Relaxed point defects in ZnIn2GeN4 (I-42m)

Each is one defect in a periodic cell, named by the atoms that it adds and removes. Nearby atoms may have rearranged, and its site needn't be the most stable one. Unless it was free, the lattice is the bulk crystal's, which may come from another functional.

One Ge vacancy (Ge9In20N40Zn10), relaxed in r2SCAN:
79
Lattice="-4.7739 0 9.3957 -9.5477 4.7739 0 -16.7085 -7.1608 14.0935" pbc="T T T"
N -8.255 3.52 1.075
In -2.428 0.073 2.334
In -9.565 2.383 2.325
N -8.427 1.148 3.664
N -10.723 3.676 3.675
Zn -7.053 2.285 4.634
Ge -9.53 0.031 4.708
Ge -4.777 -0.009 4.693
Zn -11.962 2.352 4.757
N -8.419 -1.083 5.732
N -13.24 3.645 5.731
N -5.859 1.085 5.759
N -10.571 1.185 5.772
In -9.535 -2.384 7.02
In -14.347 2.358 7.047
In -9.338 2.51 7.009
In -7.16 0.008 7.085
In -11.884 0.05 7.06
N -17.769 1.304 8.333
N -15.608 -1.313 8.355
N -10.806 -1.284 8.357
N -6.029 -1.275 8.376
N -13.044 1.288 8.372
N -8.24 1.264 8.431
Ge -11.908 -2.409 9.378
Zn -14.323 -0.018 9.384
Zn -9.538 0.013 9.398
Zn -18.979 0.099 9.441
Ge -16.683 2.394 9.405
Ge -11.931 2.411 9.401
N -15.629 -3.486 10.42
N -10.801 -3.531 10.415
N -17.916 -1.332 10.436
N -13.029 -1.309 10.415
N -15.619 1.238 10.439
N -10.836 1.287 10.43
N -8.25 -1.292 10.456
In -19.272 -2.583 11.641
In -14.33 -2.384 11.739
In -21.477 -0.012 11.747
In -16.751 -0.049 11.749
In -11.941 -0.003 11.722
In -9.538 -2.394 11.758
N -15.408 -5.876 13.04
N -13.203 -3.657 13.032
N -20.18 -1.142 13.011
N -10.663 -1.105 13.042
N -17.976 -3.644 13.081
N -15.41 -1.075 13.056
N -17.98 1.097 13.068
Ge -19.05 -4.766 14.135
Ge -14.296 -4.77 14.084
Zn -26.235 -2.373 14.117
Zn -21.483 -2.388 14.092
Zn -16.707 -2.389 14.102
Zn -11.934 -2.387 14.088
Ge -19.092 -0.036 14.079
N -15.406 -3.641 15.09
N -22.755 -1.132 15.106
N -20.206 1.084 15.109
N -17.927 -5.856 15.19
N -20.187 -3.655 15.152
N -17.958 -1.083 15.155
In -21.546 -4.702 16.421
In -21.481 -0.037 16.417
In -16.486 -4.89 16.518
In -19.035 -2.411 16.453
In -24.054 -2.198 16.549
N -20.439 -6.014 17.736
N -17.738 -3.568 17.734
N -22.703 -3.438 17.752
N -26.329 -2.846 18.351
Zn -19.144 -4.741 18.728
Ge -21.525 -2.386 18.785
N -26.327 -1.925 19.206
N -27.43 -1.289 19.797
In -21.489 -4.759 21.166
In -28.674 -2.442 21.156
N -27.507 -3.691 22.424
